Relaxed structures: P-3m1 SiTe2(01-11) on Pnnm CrB4(101)

4 cells of SiTe2(01-11) on 4 of CrB4(101), with [2-1-10] along [1-1-1]; the film is strained by +3.0% and +2.0% in the plane and −1.8% along its normal. The learned potential PET-MAD placed the film on the substrate, for up to three pairs of terminations. DFT then relaxed up to 6 Å on each side of the interface, with the rest of the substrate held and the rest of the film rigid, and the same atoms of each slab alone.

The interface (160 B, 40 Cr, 16 Si and 32 Te atoms), relaxed in r2SCAN+rVV10:
248
Lattice="5.4516 5.4993 0 -10.9032 10.9986 0 0 0 35.84" pbc="T T F"
B -0.941 2.125 6.787
B -1.78 4.875 6.79
B 3.671 4.875 6.79
B -6.393 7.624 6.787
B -0.941 7.624 6.787
B -7.232 10.375 6.79
B -1.78 10.375 6.79
B -6.393 13.124 6.787
B 0.681 2.382 6.954
B -3.4 5.134 6.956
B 2.052 5.134 6.956
B -4.771 7.881 6.954
B 0.681 7.881 6.954
B -8.852 10.633 6.956
B -3.4 10.633 6.956
B -4.771 13.38 6.954
Cr 0 0.33 7.267
Cr -2.72 3.079 7.265
Cr 2.731 3.079 7.265
Cr -5.451 5.829 7.267
Cr 0 5.829 7.267
Cr -8.172 8.578 7.265
Cr -2.72 8.578 7.265
Cr -5.451 11.329 7.267
B -0.724 3.733 7.469
B -1.999 6.481 7.47
B 3.453 6.481 7.47
B -6.175 9.232 7.469
B -0.724 9.232 7.469
B -7.45 11.981 7.47
B -1.999 11.981 7.47
B -6.175 14.731 7.469
B 0.976 3.998 7.636
B -3.697 6.746 7.635
B 1.755 6.746 7.635
B -4.476 9.497 7.636
B 0.975 9.497 7.636
B -9.148 12.246 7.635
B -3.697 12.246 7.635
B -4.476 14.996 7.636
B -1.737 3.457 9.036
B -0.987 6.208 9.037
B 4.465 6.208 9.037
B -7.188 8.957 9.036
B -1.737 8.957 9.036
B -6.439 11.708 9.037
B -0.987 11.708 9.037
B -7.188 14.456 9.036
B 0.707 1 9.206
B -3.43 3.751 9.207
B 2.022 3.751 9.207
B -4.745 6.499 9.206
B 0.707 6.499 9.206
B -8.881 9.251 9.207
B -3.43 9.251 9.207
B -4.745 11.998 9.206
Cr -0.001 4.406 9.621
Cr -2.724 7.156 9.62
Cr 2.728 7.156 9.62
Cr -5.453 9.905 9.621
Cr -0.001 9.905 9.621
Cr -8.175 12.656 9.62
Cr -2.724 12.656 9.62
Cr -5.453 15.405 9.621
B -0.712 2.298 10.001
B -2.014 5.049 10.001
B 3.438 5.049 10.001
B -6.164 7.797 10.001
B -0.712 7.797 10.001
B -7.466 10.548 10.001
B -2.014 10.548 10.001
B -6.164 13.297 10.001
B 0.983 2.567 10.151
B -3.708 5.315 10.15
B 1.743 5.315 10.15
B -4.468 8.066 10.151
B 0.983 8.066 10.151
B -9.16 10.815 10.15
B -3.708 10.815 10.15
B -4.468 13.565 10.151
B -1.744 2.036 11.471
B -0.982 4.786 11.471
B 4.47 4.786 11.471
B -7.195 7.536 11.471
B -1.744 7.535 11.471
B -6.434 10.285 11.471
B -0.982 10.285 11.471
B -7.195 13.035 11.471
B 2.009 2.287 11.623
B -4.734 5.036 11.623
B 0.717 5.036 11.623
B -3.443 7.786 11.623
B 2.009 7.786 11.623
B -10.186 10.536 11.623
B -4.734 10.536 11.623
B -3.443 13.285 11.623
Cr 0 2.944 12.02
Cr -2.726 5.694 12.02
Cr 2.726 5.694 12.02
Cr -5.452 8.443 12.02
Cr 0 8.443 12.02
Cr -8.177 11.193 12.02
Cr -2.726 11.193 12.02
Cr -5.452 13.943 12.02
B -0.717 0.851 12.417
B -2.009 3.601 12.417
B 3.443 3.601 12.417
B -6.169 6.351 12.417
B -0.717 6.351 12.417
B -7.46 9.1 12.417
B -2.009 9.1 12.417
B -6.169 11.85 12.417
B 0.982 1.102 12.569
B -3.708 3.852 12.569
B 1.744 3.852 12.569
B -4.47 6.601 12.569
B 0.982 6.601 12.569
B -9.16 9.351 12.569
B -3.708 9.351 12.569
B -4.47 12.101 12.569
B -0.978 3.317 13.91
B -1.748 6.067 13.902
B 3.709 6.062 13.915
B -6.431 8.821 13.909
B -0.981 8.819 13.906
B -7.203 11.573 13.906
B -1.744 11.565 13.911
B -6.434 14.321 13.912
B -3.445 6.312 14.05
B -4.726 9.054 14.048
B 0.72 9.057 14.043
B -3.446 11.81 14.049
B -4.734 14.561 14.047
B 0.726 3.553 14.053
B 2.006 6.304 14.052
B -8.901 11.812 14.055
Cr -2.731 4.219 14.448
Cr 2.721 4.215 14.449
Cr -5.449 6.968 14.447
Cr 0 6.964 14.44
Cr -8.184 9.722 14.445
Cr -2.729 9.713 14.442
Cr -5.452 12.467 14.44
Cr 0 1.471 14.451
B -1.999 2.133 14.846
B -0.716 4.88 14.84
B -7.452 7.637 14.839
B -2.009 7.629 14.842
B -6.172 10.385 14.841
B 4.718 4.891 14.871
B -0.731 10.389 14.858
B -7.461 13.134 14.854
B 1.739 2.392 15.03
B -4.477 5.133 14.989
B 1 5.143 15.003
B -3.71 7.89 15.017
B 1.743 7.888 15.003
B -9.932 10.636 15.005
B -4.454 10.648 14.995
B -3.711 13.393 15.006
B -0.998 7.358 16.335
B -0.971 1.864 16.417
B -1.771 4.638 16.371
B 3.718 4.594 16.413
B -6.426 7.37 16.401
B -7.227 10.148 16.377
B -1.735 10.093 16.385
B -6.449 12.865 16.35
B -3.48 4.835 16.482
B -4.7 7.569 16.528
B 0.692 7.623 16.52
B -8.933 10.342 16.501
B -3.457 10.325 16.543
B -4.76 13.13 16.53
B 0.752 2.07 16.556
B 1.993 4.814 16.567
Cr 0.002 0.042 16.811
Cr -2.737 2.782 16.819
Cr 2.727 2.79 16.827
Cr -5.453 5.54 16.802
Cr -0.005 5.529 16.82
Cr -8.187 8.288 16.811
Cr -2.728 8.291 16.822
Cr -5.455 11.034 16.811
B -0.675 3.474 17.068
B -6.134 8.98 17.058
B 1.791 6.463 17.206
B -0.697 8.909 17.242
B -1.999 11.712 17.236
B -3.666 11.967 17.206
B -1.991 6.211 17.255
B 3.461 6.214 17.267
B -7.442 11.72 17.269
B -6.158 14.416 17.285
B 0.952 3.691 17.436
B -3.657 6.4 17.431
B -4.505 9.198 17.396
B 0.95 9.197 17.404
B -4.501 14.7 17.421
B -9.113 11.902 17.469
Si -1.135 8.604 19.271
Te -6.135 11.551 19.349
Te -3.337 3.366 19.417
Si -4.046 5.927 19.374
Te -0.675 6.043 19.352
Te -8.808 8.888 19.421
Te -1.198 11.319 19.436
Si -6.561 14.128 19.358
Te -3.777 8.697 19.508
Si -9.466 11.474 19.455
Te 1.663 3.205 19.616
Te 4.26 5.838 19.551
Te -3.437 5.831 22.005
Te -0.688 8.548 21.993
Te -9.002 11.354 22.194
Te -6.271 14.066 22.191
Si 1.879 3.11 22.727
Si 4.578 5.848 22.727
Te -4.89 9.948 22.691
Te -2.162 12.673 22.688
Te -0.872 3.094 22.85
Te 1.844 5.839 22.871
Si -5.057 7.388 22.944
Si -2.314 10.102 22.928
Te 1.939 3.052 25.514
Te 4.665 5.802 25.514
Te -4.875 7.177 25.514
Te -2.149 9.926 25.514
Te -2.403 4.665 25.574
Te 0.323 7.414 25.574
Te -6.491 11.539 25.574
Te -3.765 14.288 25.574
Si -0.638 2.882 25.684
Si 2.088 5.632 25.684
Si -4.726 9.756 25.684
Si -2.001 12.506 25.684
Si -2.379 4.638 28.119
Si 0.346 7.388 28.119
Si -6.468 11.512 28.119
Si -3.742 14.262 28.119
Te -0.628 2.88 28.446
Te 2.098 5.63 28.446
Te -4.717 9.754 28.446
Te -1.991 12.504 28.446
Te -1.93 6.917 29.145
Te 0.796 9.667 29.145
Te -8.744 11.042 29.145
Te -6.018 13.791 29.145

The strained slab of P-3m1 SiTe2(01-11) alone (16 Si and 32 Te atoms), relaxed in r2SCAN+rVV10:
48
Lattice="5.4516 5.4993 0 -10.9032 10.9986 0 0 0 24" pbc="T T F"
Te -1.108 6.311 6.845
Te 1.618 9.06 6.845
Te -7.923 10.435 6.847
Te -5.197 13.184 6.847
Te 1.647 3.457 7.027
Te 4.372 6.207 7.027
Te -5.168 7.581 7.026
Te -2.442 10.331 7.026
Si -3.44 5.898 7.767
Si -0.714 8.648 7.766
Si -7.529 12.772 7.768
Si -4.803 15.522 7.767
Si 1.452 3.658 9.51
Si 4.177 6.408 9.51
Si -5.363 7.783 9.509
Si -2.637 10.532 9.509
Te -3.66 6.121 10.282
Te -0.934 8.87 10.281
Te -7.748 12.995 10.283
Te -5.023 15.744 10.282
Te -0.929 3.29 10.379
Te 1.797 6.039 10.38
Te -5.017 10.164 10.378
Te -2.291 12.914 10.378
Te 1.961 3.044 13.563
Te -2.381 4.656 13.624
Te 4.687 5.794 13.563
Te -4.853 7.169 13.563
Te 0.345 7.406 13.624
Te -2.128 9.918 13.563
Te -6.47 11.53 13.624
Te -3.744 14.28 13.624
Si -0.616 2.874 13.734
Si 2.11 5.624 13.734
Si -4.705 9.748 13.734
Si -1.979 12.498 13.734
Si -2.357 4.63 16.168
Si 0.368 7.38 16.168
Si -6.446 11.504 16.168
Si -3.72 14.254 16.168
Te -0.606 2.872 16.495
Te 2.12 5.622 16.495
Te -4.695 9.746 16.495
Te -1.969 12.496 16.495
Te -1.908 6.909 17.194
Te 0.818 9.659 17.194
Te -8.722 11.034 17.194
Te -5.997 13.783 17.194
